Relaxed surfaces of Lu6Te2S (P21/c)

Miller indices refer to the conventional cell with roughly a = 6.5 Å, b = 7.3 Å, c = 11.6 Å, beta = 122.5°. A slab's termination, or an adsorbate's site, needn't be the most stable one. Unless it was free, the lattice is the bulk crystal's, which may come from another functional.

A (001) slab (24 Lu, 4 S and 8 Te atoms), relaxed in r2SCAN with the first 18 atoms held:
36
Lattice="6.5003 0 0 0 7.2974 0 0 0 32.8426" pbc="T T F"
Lu 5.832 2.405 12.491
Lu 4.47 5.853 12.512
S 0.301 0 12.922
Lu 2.633 1.445 13.331
Lu 1.271 4.893 13.352
Te 3.064 6.388 15.235
Lu 4.679 3.836 15.312
Lu 5.825 0.187 15.403
Te 0.94 2.739 15.48
Lu 2.732 1.244 17.363
Lu 1.371 5.093 17.384
S 3.702 3.649 17.793
Lu 6.034 2.204 18.202
Lu 4.672 6.053 18.223
Te 6.465 4.559 20.106
Lu 1.58 7.11 20.183
Lu 2.726 3.462 20.275
Te 4.341 0.91 20.351
Lu 2.316 1.258 7.724
Lu 1.245 5.015 7.68
S 3.517 3.626 7.811
Lu 5.737 2.219 8.387
Lu 4.436 6.047 8.466
Te 6.159 4.507 10.365
Lu 2.523 3.543 10.525
Lu 1.363 6.988 10.489
Te 4.065 0.925 10.564
Lu 6.148 2.379 22.181
Lu 4.761 5.826 22.271
S 0.656 7.277 22.626
Lu 2.977 1.453 23.17
Lu 1.531 4.86 23.186
Lu 4.942 3.813 24.828
Lu 5.926 0.324 24.857
Te 3.287 6.349 25.182
Te 1.199 2.702 25.357

A (10-4) slab (48 Lu, 8 S and 16 Te atoms), relaxed in r2SCAN:
72
Lattice="7.2974 0 0 0 22.0693 0 0 0 25.5611" pbc="T T F"
Te 4.412 2.974 7.399
Te 6.534 14.008 7.399
Lu 5.782 8.155 8.06
Lu 5.164 19.19 8.06
S 0.029 10.335 8.215
S 3.62 21.37 8.215
Lu 6.873 4.273 8.44
Lu 4.074 15.308 8.44
Lu 6.004 0.599 8.483
Lu 4.942 11.634 8.483
Lu 3.633 5.476 8.825
Lu 2.425 9.372 8.779
Lu 0.015 16.511 8.825
Lu 1.223 20.407 8.779
Lu 2.145 1.632 8.985
Lu 1.504 12.667 8.985
Te 0.954 6.784 9.151
Te 2.695 17.819 9.151
Lu 4.921 2.861 10.679
Te 4.569 8.696 10.739
Lu 6.025 13.896 10.679
Te 6.377 19.731 10.739
Lu 7.048 10.382 11.039
Lu 3.898 21.417 11.039
Lu 1.188 4.097 11.277
Lu 2.461 15.132 11.277
S 3.569 5.223 11.445
Lu 6.031 6.167 11.356
S 0.08 16.257 11.445
Lu 4.915 17.202 11.356
Lu 0.043 0.398 11.491
Lu 3.606 11.433 11.491
Lu 2.032 7.461 11.934
Lu 1.617 18.495 11.934
Te 2.651 1.712 12.293
Te 0.998 12.747 12.293
Te 6.3 3.49 13.268
Te 4.646 14.524 13.268
Lu 5.265 8.776 13.627
Lu 5.681 19.811 13.627
Lu 3.692 4.804 14.07
S 3.729 11.014 14.117
Lu 7.254 15.839 14.07
S 7.217 22.049 14.117
Lu 1.267 10.07 14.205
Lu 2.382 21.104 14.205
Lu 4.836 1.105 14.284
Lu 6.11 12.14 14.284
Lu 0.249 5.854 14.522
Lu 3.4 16.889 14.522
Te 2.729 7.541 14.822
Te 0.92 18.575 14.822
Lu 1.273 2.341 14.882
Lu 2.376 13.376 14.882
Te 6.344 9.452 16.41
Te 4.602 20.487 16.41
Lu 5.794 3.57 16.576
Lu 5.152 14.605 16.576
Lu 3.664 10.76 16.736
Lu 7.282 21.795 16.736
Lu 4.872 6.864 16.782
Lu 6.074 17.899 16.782
Lu 3.224 0.929 17.121
Lu 2.355 4.603 17.078
Lu 0.425 11.963 17.121
Lu 1.294 15.637 17.078
S 7.269 5.902 17.346
S 3.678 16.936 17.346
Lu 1.515 8.082 17.502
Lu 2.133 19.116 17.502
Te 0.763 2.228 18.162
Te 2.885 13.263 18.162

A (011) slab (24 Lu, 4 S and 8 Te atoms), relaxed in r2SCAN with the first 16 atoms held:
36
Lattice="6.5003 0 0 -0.3015 12.1727 0 0 0 26.9214" pbc="T T F"
Te 0.337 11.767 11.346
Lu 0.97 2.589 11.794
Lu 0.977 6.249 11.823
Lu 4.378 0.387 12.123
Lu 4.168 3.836 12.059
Lu 5.431 9.267 12.55
Te 3.738 6.772 12.802
S 0 4.375 13.461
S 3.099 10.461 13.461
Te 2.762 1.978 14.119
Lu 0.768 11.655 14.372
Lu 2.123 8.363 14.799
Lu 2.332 4.913 14.862
Lu 5.524 2.501 15.098
Lu 5.53 6.161 15.127
Te 5.862 9.155 15.576
S 0.011 0.17 7.674
Te 2.492 9.644 8.116
Lu 0.649 7.495 8.8
Lu 2.228 0.617 9.022
Lu 5.391 1.878 9.241
Lu 2.345 4.098 9.201
Lu 5.108 10.525 9.211
Te 5.723 4.886 9.499
Lu 3.9 7.314 9.799
Lu 2.124 9.433 11.257
Lu 4.06 11.506 15.697
Lu 2.595 1.616 17.216
Te 0.617 3.966 17.307
Lu 0.939 6.984 17.617
Lu 1.213 10.537 17.614
Lu 4.022 8.137 17.738
Lu 4.103 4.787 17.838
Lu 5.765 1.304 18.222
Te 4.096 10.927 18.821
S 3.85 2.666 19.284

A (110) slab (36 Lu, 6 S and 12 Te atoms), relaxed in r2SCAN with the first 18 atoms held:
54
Lattice="9.7727 0 0 4.1231 10.7864 0 0 0 27.7881" pbc="T T F"
Lu 12.58 7.385 12.004
Lu 4.459 4.119 12.092
Lu 4.761 0.794 12.519
S 5.249 6.621 12.61
Lu 1.613 1.66 12.702
Lu 6.038 9.122 13.129
Lu 7.689 5.856 13.216
Te 9.077 3.213 13.82
Lu 8.541 0.151 13.922
Lu 11.17 5.327 14.378
Lu 9.525 8.364 14.508
Te 3.442 3.074 14.685
S 5.912 0.186 14.802
Te 12.504 8.085 14.919
Lu 6.422 2.794 15.096
Lu 4.776 5.831 15.226
Lu 3.282 0.221 15.683
Te 6.869 7.945 15.784
Lu 7.006 9.593 7.814
Lu 8.529 6.35 7.861
S 9.595 8.825 7.956
Lu 9.042 2.554 8.103
Lu 6.039 3.796 8.281
Lu 6.286 0.513 8.717
Lu 11.913 7.872 8.844
Te 3.565 5.196 9.268
Lu 3.156 2.136 9.495
Lu 5.701 7.378 10.009
Lu 4.08 10.455 10.059
S 10.33 2.336 10.332
Te 7.713 5.105 10.383
Te 7.037 10.139 10.651
Lu 10.742 4.933 10.795
Lu 9.079 7.904 10.835
Lu 7.648 2.262 11.279
Te 11.179 10.023 11.366
Lu 8.309 5.388 16.411
Lu 9.59 2.08 16.695
Lu 4.573 9.506 16.766
S 10.725 4.621 16.936
Lu 11.189 10.56 17.148
Lu 11.592 7.099 17.519
Lu 3.304 3.704 17.645
Lu 8.281 8.833 18.29
Lu 6.798 3.293 18.417
Lu 5.22 6.478 18.47
Te 4.681 1.075 18.57
Lu 1.794 0.748 18.915
Lu 10.212 3.997 19.412
S 5.741 8.946 19.36
Te 8.028 5.978 19.479
Lu 12.929 9.11 19.693
Te 8.714 1.401 19.843
Te 2.764 5.836 20.109

A (10-1) slab (24 Lu, 4 S and 8 Te atoms), relaxed in r2SCAN:
36
Lattice="7.2974 0 0 0 9.7474 0 0 0 27.0919" pbc="T T F"
Te 4.59 6.811 7.819
Lu 1.877 5.437 7.983
Lu 2.282 8.84 7.987
Lu 7.203 2.589 8.226
S 7.233 9.74 8.517
Te 2.828 2.533 8.695
Lu 4.873 0.473 9.705
Lu 4.957 4.441 9.691
Lu 7.041 7.302 9.745
Lu 3.48 7.322 10.712
Lu 1.633 0.548 10.94
Lu 1.402 4.344 10.999
Te 6.471 2.347 11.33
S 3.716 4.94 12.004
Te 1.003 7.578 12.448
Lu 5.912 9.434 12.828
Lu 6.139 5.457 12.863
Lu 3.966 2.504 13.037
Lu 0.317 2.672 14.055
Lu 2.49 9.466 14.229
Lu 2.264 5.488 14.264
Te 4.652 7.345 14.644
S 0.067 0.235 15.088
Te 2.822 2.828 15.762
Lu 5.05 0.831 16.092
Lu 5.281 4.628 16.152
Lu 7.129 7.601 16.38
Lu 3.392 7.621 17.346
Lu 1.308 0.734 17.401
Lu 1.224 4.702 17.387
Te 6.476 2.643 18.397
S 3.584 5.183 18.575
Lu 3.554 2.587 18.866
Lu 5.931 6.083 19.105
Lu 5.526 9.486 19.109
Te 0.942 8.112 19.273

A (10-3) slab (36 Lu, 6 S and 12 Te atoms), relaxed in r2SCAN with the first 21 atoms held:
54
Lattice="7.2974 0 0 0 16.4884 0 0 0 26.338" pbc="T T F"
Lu 3.462 0.3 11.036
Lu 2.405 4.207 11.469
Te 6.388 8.84 11.461
S 0 5.244 11.695
Te 0.91 1.649 11.929
Lu 4.893 6.281 11.921
Lu 3.836 10.188 12.354
Lu 5.093 13.987 12.568
Lu 1.445 7.367 12.742
Lu 0.187 11.167 12.957
Te 4.559 3.218 13.381
Lu 1.244 15.074 13.389
S 3.649 16.11 13.615
Lu 6.053 0.659 13.841
Te 2.739 12.515 13.849
Lu 7.11 4.566 14.274
Lu 5.853 8.365 14.488
Lu 2.204 1.745 14.663
Lu 3.462 5.544 14.877
Lu 2.405 9.451 15.31
Te 6.388 14.084 15.302
Te 6.43 3.748 7.568
S 0.003 0.153 7.725
Te 0.833 12.638 8.033
Lu 2.137 15.372 8.062
Lu 4.932 1.172 8.201
Lu 4.011 5.011 8.704
Lu 1.495 2.178 8.813
Lu 5.123 8.671 8.813
Lu 0.014 6.078 9.226
Te 4.599 14.499 9.47
Lu 1.195 9.922 9.561
S 3.71 10.798 9.636
Te 2.661 7.32 9.978
Lu 6.032 11.941 10.071
Lu 7.07 15.893 10.4
Lu 5.874 3.116 10.679
Lu 2.2 12.942 10.736
S 7.284 10.508 15.475
Te 0.941 6.894 15.68
Lu 4.867 11.548 15.793
Lu 3.844 15.472 16.24
Lu 5.075 2.77 16.525
Lu 1.422 12.702 16.601
Lu 0.26 16.367 16.786
Lu 1.253 3.813 17.159
Te 4.637 8.602 17.321
Lu 6.005 5.98 17.42
S 3.614 4.96 17.71
Te 2.72 1.251 17.832
Lu 7.27 10.04 18.026
Lu 5.906 13.419 18.338
Lu 2.169 7.189 18.358
Lu 3.157 10.855 18.593

A (102) slab (48 Lu, 8 S and 16 Te atoms), relaxed in r2SCAN:
72
Lattice="7.2974 0 0 0 21.53 0 0 0 27.0061" pbc="T T F"
S 3.526 4.871 7.548
Te 4.551 9.265 7.896
Te 6.468 20.025 7.916
Lu 5.168 15.076 8.41
Lu 5.809 4.286 8.471
Lu 2.338 3.049 9.003
Lu 1.329 13.674 9.116
Lu 4.231 18.468 9.132
Lu 5.181 0.927 9.216
Lu 6.775 7.691 9.171
Lu 5.783 11.722 9.19
Lu 3.51 6.803 9.401
Lu 0.005 17.477 9.592
Lu 1.296 21.393 9.614
Lu 2.4 10.533 9.684
Te 2.719 16.128 10.045
Te 0.888 5.331 10.228
S 7.275 9.898 10.525
S 3.663 20.674 10.493
Te 4.558 3.456 11.041
Te 6.391 14.419 10.983
Lu 6.138 20.015 11.374
Lu 4.846 9.232 11.45
Lu 3.743 12.973 11.619
Lu 7.22 2.142 11.72
Lu 1.449 8.01 11.946
Lu 2.199 18.776 11.895
Lu 5.812 6.028 12.065
Lu 5.04 16.851 12.051
Lu 0.222 11.978 12.235
Lu 3.49 1.052 12.413
Lu 2.411 4.776 12.727
Lu 1.278 15.585 12.669
Te 2.722 10.566 13.104
Te 0.911 21.223 13.179
S 0 4.14 13.527
S 3.649 14.905 13.479
Te 4.559 19.352 13.827
Te 6.371 8.479 13.902
Lu 4.927 3.46 14.337
Lu 6.06 14.269 14.279
Lu 7.139 17.993 14.593
Lu 3.87 7.067 14.771
Lu 2.163 13.017 14.941
Lu 1.391 2.194 14.955
Lu 5.847 0.269 15.111
Lu 5.098 11.035 15.06
Lu 3.571 16.903 15.287
Lu 0.095 6.072 15.387
Lu 1.198 9.813 15.556
Lu 2.489 20.56 15.632
Te 2.742 4.626 16.023
Te 0.909 15.589 15.965
S 3.626 9.147 16.481
S 0.015 19.901 16.513
Te 4.537 13.714 16.778
Te 6.368 2.917 16.961
Lu 6.048 8.512 17.322
Lu 3.654 1.568 17.414
Lu 4.945 19.182 17.392
Lu 7.159 12.242 17.605
Lu 2.135 7.323 17.816
Lu 3.126 11.354 17.835
Lu 1.532 18.118 17.79
Lu 0.582 0.577 17.874
Lu 4.977 5.371 17.89
Lu 5.987 15.996 18.003
Lu 2.16 14.759 18.535
Lu 1.52 3.969 18.596
Te 0.902 9.78 19.11
Te 2.82 20.55 19.09
S 7.174 14.174 19.458

A (13-1) slab (60 Lu, 10 S and 20 Te atoms), relaxed in r2SCAN:
90
Lattice="9.7474 0 0 0.6031 20.8128 0 0 0 25.441" pbc="T T F"
Te 2.665 19.955 6.676
Te 7.606 12.647 7.425
Lu 6.009 18.899 7.664
S 5.176 16.359 7.842
Lu 9.708 18.926 7.761
Lu 7.847 15.896 7.917
Te 7.38 3.256 8.007
Te 2.629 9.001 7.959
Lu 3.812 1.147 8.213
Lu 2.39 4.582 8.202
S 0.215 6.091 8.223
Lu 0.476 1.571 8.299
Lu 5.576 10.392 8.398
Lu 9.873 10.751 8.387
Lu 1.013 14.002 8.504
Lu 7.369 6.554 8.551
Lu 4.981 13.762 8.72
Lu 3.064 17.863 8.956
Lu 7.318 0.814 9.865
Lu 5.331 4.214 10.03
Te 7.865 9.168 10.039
Te 7.787 18.651 10.032
Lu 4.565 7.774 10.111
Lu 9.306 4.328 10.182
Lu 2.869 10.953 10.228
Lu 0.81 7.75 10.279
S 0.507 12.276 10.435
Lu 7.881 13.515 10.36
S 4.873 1.639 10.537
Te 2.941 15.123 10.501
Lu 9.94 16.593 10.527
Lu 5.835 16.498 10.612
Lu 1.074 20.046 10.771
Lu 2.309 2.568 10.877
Lu 4.989 19.826 10.939
Te 2.761 5.572 11.065
Lu 5.749 10.49 11.931
Lu 7.658 6.949 12.188
Lu 9.664 10.446 12.232
Lu 5.069 13.882 12.33
Te 7.185 3.984 12.355
Lu 3.087 17.3 12.481
Lu 1.005 13.852 12.577
Te 7.964 15.438 12.571
S 5.175 7.848 12.72
S 0.603 18.254 12.72
Te 2.386 0.257 12.87
Lu 9.345 1.843 12.864
Lu 7.867 19.209 12.96
Lu 5.281 1.814 13.111
Te 3.166 11.712 13.086
Lu 0.687 5.249 13.209
Lu 2.693 8.746 13.253
Lu 4.602 5.206 13.51
Te 7.59 10.124 14.376
Lu 5.965 16.682 14.502
Lu 8.042 13.128 14.564
Lu 9.88 16.462 14.67
Lu 5.118 20.011 14.829
Te 7.41 0.572 14.94
S 5.477 14.057 14.904
Lu 1.014 19.916 14.914
S 9.843 3.42 15.006
Lu 2.469 2.181 15.081
Lu 7.481 4.742 15.213
Lu 9.54 7.946 15.162
Lu 5.785 7.922 15.33
Lu 1.044 11.367 15.259
Te 2.485 6.528 15.402
Lu 5.019 11.481 15.411
Te 3.167 17.857 15.409
Lu 3.032 14.882 15.576
Lu 7.89 18.646 16.485
Lu 5.37 1.933 16.721
Lu 9.338 1.693 16.937
Lu 2.981 9.142 16.89
Lu 4.775 5.303 17.043
Lu 0.478 4.945 17.054
Lu 9.875 14.124 17.142
S 0.388 9.604 17.218
Lu 7.961 11.113 17.239
Lu 6.539 14.549 17.228
Te 2.971 12.44 17.434
Te 7.722 6.695 17.482
Lu 3.107 20.612 17.524
S 5.778 20.149 17.599
Lu 1.246 17.582 17.68
Lu 4.945 17.61 17.777
Te 2.745 3.048 18.016
Te 8.289 16.553 18.765

A (11-1) slab (36 Lu, 6 S and 12 Te atoms), relaxed in r2SCAN with the first 22 atoms held:
54
Lattice="9.7474 0 0 0.201 9.7707 0 0 0 29.3047" pbc="T T F"
Te 7.551 1.852 11.98
Lu 0.661 6.752 12.499
Lu 7.625 8.645 12.473
Lu 4.694 6.585 12.613
Lu 2.651 3.48 12.721
S 0.201 4.32 13.383
S 5.175 9.206 13.383
Lu 7.498 5.16 14.046
Lu 5.456 2.056 14.154
Lu 9.488 1.889 14.268
Lu 2.725 9.766 14.294
Te 2.599 6.788 14.787
Lu 9.668 8.178 15.544
Te 2.778 2.647 15.622
Lu 5.635 8.046 15.697
Lu 4.715 4.916 15.923
Te 7.372 0.544 15.997
Lu 0.682 4.783 16.075
Te 7.752 6.173 16.832
Lu 7.625 3.195 17.325
Lu 0.661 1.302 17.351
Lu 4.694 1.135 17.465
Lu 0.615 2.438 7.695
Lu 4.654 2.414 7.808
Lu 7.51 4.447 8.146
Lu 2.876 9.44 8.072
S 4.919 5.013 8.302
S 0.259 9.698 8.346
Lu 7.459 1.103 9.092
Lu 5.608 7.534 9.219
Lu 9.301 7.368 9.325
Lu 2.609 5.422 9.619
Te 2.517 2.419 9.966
Lu 9.526 3.796 10.73
Lu 5.433 3.746 10.844
Te 2.806 8.128 10.769
Lu 4.636 0.581 11.029
Lu 0.502 0.445 11.211
Te 7.371 5.97 11.159
Lu 2.838 7.662 17.582
S 0.413 8.599 18.15
S 5.112 3.738 18.298
Lu 2.556 4.315 18.708
Lu 7.816 9.732 18.905
Lu 5.613 6.275 18.988
Lu 9.656 6.238 19.172
Te 2.668 1.655 20.185
Lu 9.494 2.734 20.155
Lu 4.822 9.127 20.256
Lu 5.966 2.428 20.355
Te 2.814 6.793 20.55
Lu 0.951 9.211 20.583
Te 7.562 4.928 20.916
Te 8.046 0.647 21.832
